Relaxed structures from a DFT study of these cases:
- the reaction [C4H12NSi]* + Ru(dmbd)(CO)3 → [C4H12NSi]Ru(dmbd)(CO)2* + CO (Ru(dmbd)(CO)3 = tricarbonyl(2,3-dimethylbutadiene)ruthenium) at a full inhibitor layer of bis(dimethylamino)dimethylsilane (bound by SiMe2(NMe2)2 + H* → SiC4H12N* + C2H7N; 2.1 per nm²) on amorphous SiO2 with 4.1 OH per nm²
- tricarbonyl(2,3-dimethylbutadiene)ruthenium adsorbed on a full inhibitor layer of bis(dimethylamino)dimethylsilane (bound by SiMe2(NMe2)2 + H* → SiC4H12N* + C2H7N; 2.1 per nm²) on amorphous SiO2 with 4.1 OH per nm²
- the reaction [C4H12NSi]* + Ru(dmbd)(CO)3 → [C4H12NSi]Ru(dmbd)(CO)2* + CO (Ru(dmbd)(CO)3 = tricarbonyl(2,3-dimethylbutadiene)ruthenium) at a full inhibitor layer of bis(dimethylamino)dimethylsilane (bound by SiMe2(NMe2)2 + H* → SiC4H12N* + C2H7N; 2.1 per nm²), less one molecule per cell, on amorphous SiO2 with 4.1 OH per nm²
- tricarbonyl(2,3-dimethylbutadiene)ruthenium adsorbed on a full inhibitor layer of bis(dimethylamino)dimethylsilane (bound by SiMe2(NMe2)2 + H* → SiC4H12N* + C2H7N; 2.1 per nm²), less one molecule per cell, on amorphous SiO2 with 4.1 OH per nm²
- the reaction O-H* + Ru(dmbd)(CO)3 → O-Ru(CO)3(dmbd·H)* (Ru(dmbd)(CO)3 = tricarbonyl(2,3-dimethylbutadiene)ruthenium) at a full inhibitor layer of bis(dimethylamino)dimethylsilane (bound by SiMe2(NMe2)2 + H* → SiC4H12N* + C2H7N; 2.1 per nm²), less one molecule per cell, on amorphous SiO2 with 4.1 OH per nm²
- the reaction O-H* + Ru(dmbd)(CO)3 → O-Ru(CO)3(dmbd·H)* (Ru(dmbd)(CO)3 = tricarbonyl(2,3-dimethylbutadiene)ruthenium) at a full inhibitor layer of bis(dimethylamino)dimethylsilane (bound by SiMe2(NMe2)2 + H* → SiC4H12N* + C2H7N; 2.1 per nm²) on amorphous SiO2 with 4.1 OH per nm²
- the reaction Ru(dmbd)(CO)3 → Ru(dmbd)(CO)2* + CO (Ru(dmbd)(CO)3 = tricarbonyl(2,3-dimethylbutadiene)ruthenium) at a full inhibitor layer of bis(dimethylamino)dimethylsilane (bound by SiMe2(NMe2)2 + H* → SiC4H12N* + C2H7N; 2.1 per nm²) on amorphous SiO2 with 4.1 OH per nm²

They can include metastable forms and reference structures, such as a clean host or a free molecule. Learned potentials proposed many of the starting structures, and made any amorphous part.

A slab (C17H44N2O63RuSi31), relaxed in r2SCAN+rVV10 with the first 34 atoms held:
158
Lattice="12.0481 0 0 -0.1842 12.0409 0 0 0 30" pbc="T T F"
H 6.495 8.504 6
H 1.397 2.37 6.221
H 5.891 4.253 6.189
H 11.44 11.547 6.236
O 0.269 11.591 6.618
O 0.771 2.226 6.933
O 8.161 3.645 7.092
H 10.633 4.226 7.212
Si 6.606 3.958 7.436
Si 6.571 8.685 7.449
Si 0.771 0.764 7.654
O 7.192 10.182 7.744
H 2.94 4.14 7.884
Si 9.444 3.98 8.027
O 5.941 2.668 8.148
O 7.549 7.546 8.092
O 5.076 8.57 8.086
O 2.237 0.405 8.21
O 6.488 5.182 8.481
O 9.145 0.083 8.704
O 11.695 0.874 8.784
O 9.067 5.368 8.81
O 3.884 10.753 8.875
O 9.703 2.679 8.951
Si 7.654 6.183 8.968
Si 7.948 10.878 9.001
Si 3.326 0.06 9.346
Si 10.2 1.178 9.301
Si 4.285 9.267 9.312
O 8.806 9.659 9.647
O 2.968 8.441 9.835
O 6.863 11.426 10.101
O 5.329 9.28 10.562
O 2.308 11.819 10.685
Si 3.023 4.294 9.329
O 3.013 5.889 9.469
O 4.472 1.164 9.661
Si 5.368 2.512 9.664
O 4.393 3.747 9.991
O 1.816 3.58 10.142
O 7.318 6.454 10.524
Si 2.848 7.023 10.576
O 6.557 2.621 10.776
O 10.342 1.08 10.899
Si 9.186 9.486 11.224
O 1.399 6.794 11.276
O 11.738 3.266 11.524
O 10.653 10.04 11.531
O 4.128 7.033 11.586
Si 1.307 3.306 11.658
O 9.012 7.97 11.731
Si 7.087 11.488 11.71
O 9.061 3.161 11.841
Si 10.486 2.329 11.917
Si 4.969 8.399 11.917
O 7.97 0.853 12.033
Si 7.598 2.415 12
Si 7.667 7.092 11.963
Si 2.004 0.281 12.141
O 8.141 10.345 12.106
O 1.959 1.917 12.218
O 0.32 11.807 12.368
O 6.405 7.967 12.513
O 1.702 4.575 12.623
Si 1.167 6.117 12.737
O 5.842 11.361 12.732
Si 11.403 10.617 12.843
O 3.988 9.261 12.862
O 7.975 5.979 13.07
O 2.748 11.613 13.267
O 10.782 1.82 13.4
O 11.71 6.112 13.352
O 0.217 9.353 13.37
O 7.057 2.774 13.479
H 9.297 3.875 13.582
O 1.937 7.174 13.719
O 10.364 11.266 13.93
Si 3.373 10.279 13.962
Si 1.142 8.464 14.362
Si 5.952 11.316 14.391
Si 10.323 0.751 14.534
O 9.299 4.231 14.481
Si 8.58 5.685 14.543
H 8.016 10.446 14.534
O 8.761 1.082 14.801
Si 7.365 1.92 14.865
Si 11.312 6.452 14.92
O 2.284 9.483 14.878
O 7.123 10.315 14.87
O 4.561 10.717 14.946
O 6.231 0.773 14.958
O 9.727 6.774 14.953
H 1.432 2.806 15.087
H 4.553 6.281 15.118
H 5.334 7.862 15.08
H 2.5 4.19 15.338
O 0.105 7.778 15.409
O 7.441 5.641 15.668
C 4.988 7.065 15.743
O 11.242 0.879 15.833
C 1.876 3.452 15.85
O 11.678 5.225 15.873
H 7.304 3.813 16.052
O 7.204 2.854 16.158
H 11.311 1.757 16.321
H 4.201 7.485 16.373
H 2.54 2.838 16.462
H 7.768 8.535 16.615
Si 6.441 6.476 16.734
H 11.847 10.235 16.682
Si 0.547 4.278 16.842
H 9.72 4.04 17.059
H 4.081 4.952 17.138
H 1.41 9.849 17.287
C 7.441 7.874 17.422
O 8.613 11.514 17.39
N 11.522 3.029 17.451
C 0.467 10.344 17.536
H 5.039 3.521 17.564
H 10.551 8.486 17.63
H 0.67 11.406 17.661
C 10.16 3.414 17.833
H 1.812 6.158 17.825
H 9.537 2.52 17.931
C 4.785 4.547 17.865
N 5.96 5.391 17.96
H 8.329 7.537 17.958
H 6.84 8.47 18.113
H 1.1 1.916 18.204
C 1.194 5.345 18.218
C 9.175 11.094 18.296
C 0.078 2.181 18.484
H 11.554 1.253 18.584
C 10.918 8.678 18.633
H 7.232 3.897 18.762
H 10.137 3.952 18.792
H 4.275 4.5 18.835
H 0.366 5.803 18.764
C -0.128 9.703 18.751
H 1.801 4.783 18.93
C 6.893 4.921 18.97
H 7.77 5.568 19.018
H 10.962 7.799 19.266
H 0.101 2.673 19.466
H 1.244 11.946 19.602
Ru 10.073 10.337 19.806
H 6.423 4.925 19.961
C 0.215 10.096 20.077
H 2.212 10.735 20.437
C 1.213 11.176 20.37
C 8.595 9.365 20.53
C 9.939 11.961 20.804
O 7.751 8.729 20.973
H 11.441 8.351 21.115
C 11.57 9.426 21.142
H 1 11.647 21.33
O 10.069 0.899 21.402
H 11.717 9.826 22.139

A slab (C8H34N2O60Si31), relaxed in r2SCAN+rVV10 with the first 34 atoms held:
135
Lattice="12.0481 0 0 -0.1842 12.0409 0 0 0 27.5" pbc="T T F"
H 6.495 8.504 6
H 1.397 2.37 6.221
H 5.891 4.253 6.189
H 11.44 11.547 6.235
O 0.269 11.591 6.618
O 0.771 2.226 6.933
O 8.161 3.645 7.092
H 10.633 4.226 7.212
Si 6.606 3.958 7.436
Si 6.571 8.685 7.449
Si 0.771 0.764 7.654
O 7.192 10.182 7.743
H 2.94 4.14 7.884
Si 9.444 3.98 8.027
O 5.941 2.668 8.148
O 7.549 7.546 8.092
O 5.076 8.57 8.086
O 2.237 0.405 8.21
O 6.488 5.182 8.481
O 9.145 0.083 8.704
O 11.695 0.874 8.784
O 9.067 5.368 8.81
O 3.884 10.753 8.875
O 9.703 2.679 8.951
Si 7.654 6.183 8.968
Si 7.948 10.878 9
Si 3.326 0.06 9.347
Si 10.2 1.178 9.301
Si 4.285 9.267 9.312
O 8.806 9.659 9.647
O 2.968 8.441 9.835
O 6.863 11.426 10.101
O 5.329 9.28 10.562
O 2.308 11.819 10.685
Si 3.018 4.295 9.33
O 3.01 5.889 9.471
O 4.473 1.164 9.662
Si 5.365 2.515 9.663
O 4.388 3.748 9.991
O 1.811 3.581 10.144
O 7.318 6.455 10.525
Si 2.847 7.024 10.578
O 6.558 2.634 10.772
O 10.342 1.075 10.899
Si 9.186 9.486 11.224
O 1.401 6.8 11.281
O 11.742 3.254 11.54
O 10.658 10.032 11.522
O 4.13 7.036 11.584
Si 1.312 3.306 11.663
O 9.008 7.972 11.736
Si 7.086 11.493 11.707
O 9.068 3.159 11.838
Si 10.489 2.317 11.923
Si 4.967 8.403 11.92
O 7.964 0.86 12.022
Si 7.601 2.423 11.992
Si 7.667 7.09 11.965
Si 2.004 0.28 12.141
O 8.143 10.351 12.109
O 1.97 1.917 12.217
O 0.315 11.814 12.357
O 6.403 7.964 12.518
O 1.703 4.579 12.623
Si 1.164 6.121 12.742
O 5.838 11.365 12.725
Si 11.412 10.611 12.831
O 3.992 9.257 12.877
O 7.968 5.972 13.07
O 11.703 6.119 13.345
O 2.738 11.603 13.268
O 10.769 1.803 13.409
O 0.239 9.355 13.352
O 7.063 2.787 13.472
H 9.306 3.863 13.571
O 1.933 7.172 13.732
H 5.009 5.642 13.791
O 10.368 11.247 13.915
Si 3.365 10.276 13.973
Si 1.136 8.466 14.37
H 7.983 10.418 14.419
Si 5.936 11.343 14.385
Si 10.297 0.719 14.527
O 9.311 4.215 14.472
Si 8.573 5.662 14.543
H 4.815 4.127 14.668
O 8.725 1.027 14.759
Si 7.363 1.91 14.846
C 4.737 5.212 14.759
O 6.184 0.81 14.938
H 0.984 2.634 14.878
H 3.693 5.478 14.939
Si 11.308 6.448 14.918
O 2.282 9.479 14.893
O 7.14 10.392 14.882
O 4.553 10.736 14.946
O 9.718 6.742 14.967
H 2.364 3.704 15.146
H 6.006 8.228 15.293
O 0.083 7.786 15.402
C 1.597 3.112 15.646
O 7.432 5.601 15.667
O 11.156 0.855 15.864
O 11.714 5.221 15.854
H 7.483 3.756 16.101
Si 5.829 5.908 16.085
H 2.101 2.316 16.199
O 7.264 2.816 16.162
C 5.672 7.743 16.212
H 11.17 1.731 16.355
H 4.632 8.03 16.384
Si 0.519 4.143 16.742
H 4.157 3.705 16.929
H 6.271 8.167 17.02
H 9.709 4.262 17.099
N 11.391 3.056 17.465
N 5.549 5.134 17.582
H 2.244 5.706 17.583
C 4.809 3.903 17.779
H 5.475 3.041 17.901
C 10.096 3.603 17.874
H 9.378 2.79 18.014
C 1.446 5.107 18.031
H 0.858 1.787 18.211
C 11.94 2.192 18.516
H 6.957 6.372 18.538
H 0.77 5.79 18.551
H 11.269 1.346 18.687
H 4.182 3.983 18.675
C 6.4 5.451 18.714
H 10.165 4.167 18.814
H 1.908 4.457 18.777
H 7.128 4.649 18.906
H 0.02 2.728 19.465
H 5.805 5.585 19.626

A slab (C17H44N2O63RuSi31), relaxed in r2SCAN+rVV10 with the first 34 atoms held:
158
Lattice="12.0481 0 0 -0.1842 12.0409 0 0 0 30" pbc="T T F"
H 6.495 8.504 6
H 1.397 2.37 6.221
H 5.891 4.253 6.189
H 11.44 11.547 6.235
O 0.269 11.591 6.618
O 0.771 2.226 6.933
O 8.161 3.645 7.092
H 10.633 4.226 7.212
Si 6.606 3.958 7.436
Si 6.571 8.685 7.449
Si 0.771 0.764 7.654
O 7.192 10.182 7.744
H 2.94 4.14 7.884
Si 9.444 3.98 8.027
O 5.941 2.668 8.148
O 7.549 7.546 8.092
O 5.076 8.57 8.086
O 2.237 0.405 8.21
O 6.488 5.182 8.481
O 9.145 0.083 8.704
O 11.695 0.874 8.784
O 9.067 5.368 8.81
O 3.884 10.753 8.875
O 9.703 2.679 8.951
Si 7.654 6.183 8.968
Si 7.948 10.878 9.001
Si 3.326 0.06 9.346
Si 10.2 1.178 9.301
Si 4.285 9.267 9.312
O 8.806 9.659 9.647
O 2.968 8.441 9.835
O 6.863 11.426 10.101
O 5.329 9.28 10.562
O 2.308 11.819 10.685
Si 3.012 4.299 9.33
O 3.022 5.895 9.462
O 4.469 1.165 9.658
Si 5.36 2.516 9.663
O 4.378 3.746 9.988
O 1.802 3.611 10.161
O 7.314 6.457 10.521
Si 2.856 7.023 10.572
O 6.525 2.633 10.791
O 10.343 1.091 10.898
Si 9.178 9.483 11.225
O 1.41 6.796 11.274
O 11.722 3.275 11.538
O 10.656 10.023 11.507
O 4.129 7.038 11.59
O 9.037 3.182 11.733
Si 1.286 3.314 11.669
O 9.003 7.97 11.75
Si 7.091 11.506 11.707
Si 10.441 2.362 11.91
Si 4.978 8.4 11.92
O 7.953 0.876 12.03
Si 7.606 2.45 11.985
Si 7.674 7.064 11.967
Si 1.996 0.292 12.133
O 8.143 10.357 12.107
O 1.962 1.929 12.22
O 0.303 11.838 12.334
O 6.407 7.937 12.523
O 1.664 4.579 12.656
Si 1.149 6.127 12.728
O 5.841 11.366 12.726
Si 11.409 10.628 12.801
O 4.008 9.261 12.879
O 7.986 5.911 13.039
O 11.669 6.184 13.292
O 0.277 9.386 13.304
O 2.722 11.607 13.268
O 10.723 1.823 13.387
O 7.095 2.806 13.482
H 4.968 5.445 13.685
O 1.912 7.164 13.74
O 10.369 11.244 13.895
Si 3.372 10.286 13.966
Si 1.142 8.492 14.334
Si 5.935 11.36 14.383
Si 10.3 0.73 14.507
O 9.315 4.171 14.531
Si 8.566 5.618 14.519
H 7.988 10.471 14.495
H 4.964 3.942 14.593
C 4.749 5.009 14.664
O 8.713 0.966 14.761
Si 7.39 1.907 14.834
H 3.678 5.134 14.835
Si 11.273 6.536 14.849
O 6.18 0.831 14.925
O 9.678 6.753 14.924
O 2.3 9.468 14.883
O 7.119 10.394 14.904
O 4.547 10.761 14.946
H 10.147 4.097 15.013
H 5.792 8.12 15.022
O 0.036 7.863 15.359
O 7.383 5.594 15.604
O 11.16 0.988 15.794
O 11.691 5.272 15.774
H 2.194 3.162 16.048
Si 5.762 5.858 15.967
C 5.526 7.692 15.99
H 0.532 2.606 16.107
H 7.521 3.729 16.125
H 1.658 0.274 16.187
O 7.309 2.788 16.176
H 4.488 7.958 16.206
H 2.51 6.284 16.301
H 0.409 10.9 16.262
H 3.457 0.92 16.576
C 1.294 3.16 16.668
H 6.16 8.194 16.723
H 4.476 3.456 16.826
C 1.004 11.593 16.858
Si 0.626 4.856 17.037
C 1.969 6.117 17.236
H 4.978 0.537 17.364
C 3.899 0.61 17.522
N 5.449 5.185 17.509
H 1.569 2.631 17.592
H 9.987 5.765 17.593
H 1.548 7.072 17.55
Ru 11.757 0.888 17.703
C 4.862 3.886 17.748
H 0.675 9.164 17.701
C 1.93 10.902 17.768
H 2.707 5.806 17.98
C 3.165 11.368 18.064
H 3.747 1.42 18.248
H 5.593 3.178 18.155
C 10.312 2.192 18.277
C 10.648 11.467 18.262
N 11.637 4.75 18.415
C 1.361 9.658 18.393
H 4.03 3.96 18.466
H 6.493 6.719 18.5
H 4.993 10.334 18.458
C 10.473 5.608 18.557
O 10.032 10.561 18.598
O 9.369 2.636 18.734
C 6.042 5.747 18.706
H 2.125 8.94 18.682
H 10.726 6.591 18.982
C 4.111 10.687 19.005
H 6.823 5.09 19.115
H 9.741 5.136 19.222
H 0.78 9.896 19.294
C 0.571 0.916 19.361
H 5.285 5.888 19.49
H 3.679 9.844 19.54
H 1.099 3.84 19.572
C 0.212 4.467 19.698
H 4.481 11.401 19.749
H 0.525 5.383 20.22
O 1.128 0.922 20.364
H 11.565 3.932 20.355

A slab (C17H44N2O63RuSi31), relaxed in r2SCAN+rVV10 with the first 34 atoms held:
158
Lattice="12.0481 0 0 -0.1842 12.0409 0 0 0 30" pbc="T T F"
H 6.495 8.504 6
H 1.397 2.37 6.221
H 5.891 4.253 6.189
H 11.44 11.547 6.235
O 0.269 11.591 6.618
O 0.771 2.226 6.933
O 8.161 3.645 7.092
H 10.633 4.226 7.212
Si 6.606 3.958 7.436
Si 6.571 8.685 7.449
Si 0.771 0.764 7.654
O 7.192 10.182 7.744
H 2.94 4.14 7.884
Si 9.444 3.98 8.027
O 5.941 2.668 8.148
O 7.549 7.546 8.092
O 5.076 8.57 8.086
O 2.237 0.405 8.21
O 6.488 5.182 8.481
O 9.145 0.083 8.704
O 11.695 0.874 8.784
O 9.067 5.368 8.81
O 3.884 10.753 8.875
O 9.703 2.679 8.951
Si 7.654 6.183 8.968
Si 7.948 10.878 9.001
Si 3.326 0.06 9.346
Si 10.2 1.178 9.301
Si 4.285 9.267 9.312
O 8.806 9.659 9.647
O 2.968 8.441 9.835
O 6.863 11.426 10.101
O 5.329 9.28 10.562
O 2.308 11.819 10.685
Si 3.006 4.296 9.331
O 3.013 5.892 9.466
O 4.473 1.163 9.661
Si 5.362 2.518 9.663
O 4.372 3.742 9.99
O 1.791 3.607 10.155
O 7.321 6.456 10.523
Si 2.846 7.024 10.573
O 6.542 2.65 10.776
O 10.349 1.09 10.904
Si 9.18 9.484 11.221
O 1.395 6.8 11.27
O 10.664 10.025 11.469
O 11.736 3.254 11.585
O 4.123 7.037 11.589
Si 1.299 3.315 11.674
Si 7.086 11.509 11.703
O 9.061 3.164 11.773
O 9.004 7.975 11.757
Si 4.977 8.396 11.918
O 7.943 0.88 12.02
Si 10.461 2.331 11.958
Si 7.613 2.456 11.98
Si 7.679 7.062 11.971
Si 2.004 0.302 12.13
O 8.143 10.36 12.108
O 1.993 1.937 12.22
O 0.305 11.859 12.32
O 6.407 7.933 12.522
O 1.69 4.592 12.641
Si 1.151 6.132 12.731
O 5.829 11.363 12.709
Si 11.417 10.635 12.76
O 4.01 9.259 12.88
O 7.997 5.912 13.044
O 11.691 6.153 13.342
O 0.302 9.404 13.255
O 2.725 11.611 13.262
O 10.757 1.781 13.439
O 7.075 2.821 13.466
H 5.063 5.449 13.668
O 1.919 7.191 13.716
O 10.357 11.215 13.848
Si 3.374 10.292 13.958
H 7.883 10.307 14.231
Si 1.142 8.515 14.308
Si 5.927 11.362 14.366
Si 10.269 0.674 14.531
O 9.376 4.194 14.51
Si 8.594 5.623 14.521
H 4.948 3.953 14.58
C 4.79 5.031 14.641
O 8.677 0.96 14.698
Si 7.367 1.908 14.805
H 3.724 5.212 14.783
O 7.14 10.404 14.838
O 6.156 0.835 14.905
Si 11.277 6.555 14.888
O 9.679 6.784 14.922
O 2.291 9.491 14.88
O 4.545 10.761 14.945
H 1.882 3.612 14.953
H 5.849 8.105 15.046
H 10.118 4.097 15.12
O 0.029 7.913 15.33
O 7.419 5.566 15.613
O 11.017 0.764 15.919
H 0.776 2.607 15.891
O 11.672 5.377 15.915
C 1.571 3.356 15.969
Si 5.799 5.839 15.97
H 2.527 6.631 15.999
C 5.594 7.677 16.017
H 11.03 10.427 16.039
H 0.789 11.54 16.031
H 7.541 3.718 16.113
O 7.337 2.773 16.16
H 4.566 7.963 16.252
H 2.432 2.905 16.462
H 6.251 8.164 16.74
H 4.582 3.383 16.777
Si 0.933 4.868 16.82
H 1.616 0.847 16.947
C 2.145 6.274 16.955
C 10.74 10.103 17.028
C 1.234 11.819 16.979
H 10.038 9.279 17.06
H 2.199 11.306 17.076
C 8.321 11.927 17.424
N 5.468 5.142 17.499
H 3.009 5.956 17.546
H 1.682 7.124 17.466
O 7.195 11.756 17.455
C 4.884 3.836 17.719
Ru 10.381 0.075 17.812
C 10.167 1.974 18.109
C 11.578 10.318 18.139
O 9.87 3.071 18.17
H 5.597 3.151 18.193
C 0.398 11.451 18.176
H 3.999 3.91 18.37
N 0.341 4.488 18.384
H 11.275 6.258 18.494
H 6.417 6.708 18.531
H 1.34 2.665 18.553
C 5.986 5.724 18.72
C 0.881 3.421 19.19
H 6.766 5.093 19.168
C 11.704 5.502 19.156
H 0.147 8.632 19.232
H 10.456 8.906 19.326
C 11.425 9.405 19.325
H 1.757 0.714 19.41
H 5.189 5.846 19.467
C 1.094 11.779 19.476
C 9.744 11.757 19.574
H 10.878 5.06 19.725
H 1.889 11.05 19.676
H 0.09 2.929 19.773
H 1.641 3.772 19.907
H 0.323 6.008 19.872
H 11.575 9.89 20.286
H 0.428 11.792 20.339
O 9.441 11.593 20.669

A slab (C8H34N2O60Si31), relaxed in r2SCAN+rVV10 with the first 34 atoms held:
135
Lattice="12.0481 0 0 -0.1842 12.0409 0 0 0 27.5" pbc="T T F"
H 6.495 8.504 6
H 1.397 2.37 6.221
H 5.891 4.253 6.189
H 11.44 11.547 6.235
O 0.269 11.591 6.618
O 0.771 2.226 6.933
O 8.161 3.645 7.092
H 10.633 4.226 7.212
Si 6.606 3.958 7.436
Si 6.571 8.685 7.449
Si 0.771 0.764 7.654
O 7.192 10.182 7.743
H 2.94 4.14 7.884
Si 9.444 3.98 8.027
O 5.941 2.668 8.148
O 7.549 7.546 8.092
O 5.076 8.57 8.086
O 2.237 0.405 8.21
O 6.488 5.182 8.481
O 9.145 0.083 8.704
O 11.695 0.874 8.784
O 9.067 5.368 8.81
O 3.884 10.753 8.875
O 9.703 2.679 8.951
Si 7.654 6.183 8.968
Si 7.948 10.878 9
Si 3.326 0.06 9.347
Si 10.2 1.178 9.301
Si 4.285 9.267 9.312
O 8.806 9.659 9.647
O 2.968 8.441 9.835
O 6.863 11.426 10.101
O 5.329 9.28 10.562
O 2.308 11.819 10.685
Si 3.02 4.296 9.331
O 3.006 5.89 9.475
O 4.472 1.165 9.662
Si 5.366 2.515 9.664
O 4.391 3.749 9.991
O 1.813 3.581 10.145
O 7.32 6.451 10.526
Si 2.843 7.026 10.581
O 6.557 2.63 10.775
O 10.343 1.074 10.898
Si 9.187 9.486 11.224
O 1.396 6.804 11.283
O 11.74 3.254 11.532
O 10.657 10.035 11.52
O 4.126 7.038 11.586
Si 1.309 3.307 11.662
O 9.013 7.971 11.733
Si 7.087 11.49 11.709
O 9.069 3.159 11.834
Si 10.489 2.318 11.921
Si 4.968 8.403 11.92
O 7.97 0.856 12.019
Si 7.605 2.418 11.991
Si 7.672 7.09 11.964
Si 2.003 0.282 12.14
O 8.141 10.346 12.108
O 1.967 1.919 12.217
O 0.316 11.815 12.355
O 6.405 7.962 12.512
O 1.691 4.582 12.623
Si 1.152 6.124 12.742
O 5.843 11.369 12.732
Si 11.415 10.61 12.829
O 3.996 9.26 12.878
O 7.975 5.976 13.074
O 11.691 6.127 13.346
O 0.242 9.351 13.344
O 2.738 11.606 13.266
O 10.772 1.806 13.406
O 7.077 2.776 13.475
H 5.279 5.411 13.546
H 9.304 3.864 13.572
O 1.926 7.168 13.735
O 10.377 11.246 13.918
Si 3.365 10.279 13.973
Si 1.133 8.466 14.37
Si 5.937 11.343 14.393
Si 10.314 0.72 14.527
H 4.829 4.006 14.499
O 9.309 4.213 14.474
C 4.834 5.097 14.493
H 3.801 5.452 14.495
H 7.993 10.442 14.481
Si 8.562 5.656 14.552
O 8.739 1.011 14.765
Si 7.382 1.902 14.85
O 6.196 0.808 14.948
H 1.056 2.665 14.898
Si 11.301 6.449 14.923
O 2.28 9.48 14.889
O 7.127 10.377 14.895
O 4.548 10.744 14.948
O 9.708 6.732 14.99
H 5.806 8.121 15.036
H 2.412 3.763 15.188
O 0.072 7.793 15.4
C 1.649 3.154 15.674
O 7.401 5.584 15.659
O 11.183 0.864 15.857
O 11.723 5.222 15.852
Si 5.749 5.846 15.922
C 5.533 7.68 15.996
H 7.511 3.751 16.104
H 2.164 2.369 16.232
O 7.295 2.81 16.165
H 4.495 7.948 16.208
H 11.208 1.74 16.347
H 4.612 3.293 16.573
H 6.168 8.165 16.739
Si 0.541 4.167 16.755
H 9.726 4.228 17.077
N 5.262 5.121 17.391
N 11.426 3.059 17.465
C 4.79 3.756 17.541
H 2.281 5.704 17.598
C 10.118 3.583 17.86
H 9.415 2.757 18.002
C 1.442 5.16 18.042
H 5.519 3.132 18.069
H 3.853 3.741 18.109
H 0.906 1.81 18.219
C 11.98 2.2 18.518
H 0.77 5.896 18.492
H 5.852 6.774 18.553
H 11.32 1.345 18.683
C 5.551 5.734 18.675
H 10.168 4.157 18.796
H 1.845 4.537 18.843
H 6.355 5.204 19.206
H 4.662 5.715 19.318
H 0.046 2.736 19.47

A slab (C17H44N2O63RuSi31), relaxed in r2SCAN+rVV10 with the first 34 atoms held:
158
Lattice="12.0481 0 0 -0.1842 12.0409 0 0 0 30" pbc="T T F"
H 6.495 8.504 6
H 1.397 2.37 6.221
H 5.891 4.253 6.189
H 11.44 11.547 6.235
O 0.269 11.591 6.618
O 0.771 2.226 6.933
O 8.161 3.645 7.092
H 10.633 4.226 7.212
Si 6.606 3.958 7.436
Si 6.571 8.685 7.449
Si 0.771 0.764 7.654
O 7.192 10.182 7.744
H 2.94 4.14 7.884
Si 9.444 3.98 8.027
O 5.941 2.668 8.148
O 7.549 7.546 8.092
O 5.076 8.57 8.086
O 2.237 0.405 8.21
O 6.488 5.182 8.481
O 9.145 0.083 8.704
O 11.695 0.874 8.784
O 9.067 5.368 8.81
O 3.884 10.753 8.875
O 9.703 2.679 8.951
Si 7.654 6.183 8.968
Si 7.948 10.878 9.001
Si 3.326 0.06 9.346
Si 10.2 1.178 9.301
Si 4.285 9.267 9.312
O 8.806 9.659 9.647
O 2.968 8.441 9.835
O 6.863 11.426 10.101
O 5.329 9.28 10.562
O 2.308 11.819 10.685
Si 3.027 4.301 9.33
O 3.033 5.896 9.473
O 4.473 1.163 9.661
Si 5.365 2.512 9.662
O 4.395 3.749 9.991
O 1.82 3.595 10.145
O 7.319 6.453 10.523
Si 2.846 7.025 10.582
O 6.556 2.621 10.771
O 10.333 1.073 10.898
Si 9.183 9.49 11.228
O 1.397 6.786 11.272
O 11.743 3.259 11.499
O 10.644 10.053 11.543
O 4.119 7.05 11.602
Si 1.311 3.31 11.66
O 9.015 7.972 11.732
Si 7.08 11.492 11.711
O 9.063 3.172 11.795
Si 10.483 2.34 11.893
Si 4.977 8.406 11.922
O 7.953 0.859 12.05
Si 7.608 2.43 11.985
Si 7.676 7.085 11.96
Si 1.999 0.289 12.137
O 8.13 10.345 12.112
O 1.971 1.922 12.205
O 0.308 11.832 12.358
O 6.414 7.962 12.509
O 1.684 4.575 12.632
Si 1.146 6.114 12.737
O 5.83 11.352 12.73
Si 11.4 10.64 12.849
O 4.041 9.276 12.903
O 7.972 5.961 13.06
O 11.677 6.125 13.326
O 2.733 11.599 13.259
O 10.745 1.858 13.388
O 0.226 9.386 13.374
O 7.097 2.816 13.468
H 9.359 3.861 13.63
O 1.91 7.176 13.716
H 4.904 5.206 13.94
O 10.365 11.299 13.93
Si 3.362 10.283 13.972
Si 1.119 8.465 14.365
Si 5.928 11.363 14.386
Si 10.337 0.784 14.53
O 9.273 4.213 14.524
Si 8.546 5.669 14.547
H 7.971 10.438 14.501
O 8.77 1.086 14.841
Si 7.386 1.948 14.844
H 5.578 7.987 14.83
O 6.215 0.835 14.892
Si 11.288 6.449 14.901
O 2.301 9.446 14.869
O 7.105 10.399 14.921
C 4.689 4.933 14.978
O 9.696 6.75 14.96
O 4.523 10.795 14.983
H 4.819 3.854 15.068
H 3.637 5.162 15.161
O 0.064 7.785 15.392
O 2.655 2.224 15.61
O 7.39 5.628 15.655
O 11.291 0.941 15.803
O 11.731 5.205 15.806
C 5.514 7.732 15.888
H 7.428 3.784 16.102
Si 5.786 5.917 16.099
C 3.021 1.279 16.165
H 11.43 1.827 16.224
O 7.197 2.845 16.16
H 4.526 8.031 16.249
H 6.263 8.344 16.39
H 9.494 3.66 17.058
H 2.358 4.152 17.054
O 0.636 10.477 17.135
C 1.672 10.98 17.078
Ru 3.325 11.844 17.227
H 4.717 3.594 17.403
Si -0.012 4.764 17.363
H 2.165 5.864 17.443
H 6.327 0.661 17.474
H 9.671 2.004 17.621
N 11.461 3.12 17.564
H 6.603 10.393 17.64
C 1.806 4.857 17.676
N 5.619 5.463 17.738
C 10.014 3.03 17.778
C 5.424 0.57 18.065
C 5.213 4.15 18.198
H 10.032 5.975 18.2
H 1.201 2.269 18.29
H 11.828 1.236 18.411
H 11.491 6.954 18.351
H 6.694 7.155 18.384
H 5.485 9.253 18.41
C 0.135 2.266 18.511
H 6.074 3.556 18.532
C 11.094 5.941 18.458
C 5.964 10.226 18.508
H 5.134 1.484 18.566
H 2.051 4.656 18.721
C 4.98 11.344 18.668
H 9.721 3.338 18.792
C 6.34 6.195 18.763
H 4.517 4.239 19.042
H 7.216 5.632 19.12
C 3.006 0.253 19.206
C 3.71 11.141 19.266
H 3.703 8.975 19.42
H 6.613 10.189 19.389
H 1.984 0.079 19.529
H 3.377 1.232 19.506
H 11.171 5.663 19.512
H -0.014 2.574 19.557
H 5.698 6.389 19.631
O 8.422 0.517 19.941
H 2.193 9.764 19.882
C 3.28 9.854 19.906
C 7.848 1.479 20.063
H 3.586 9.83 20.957
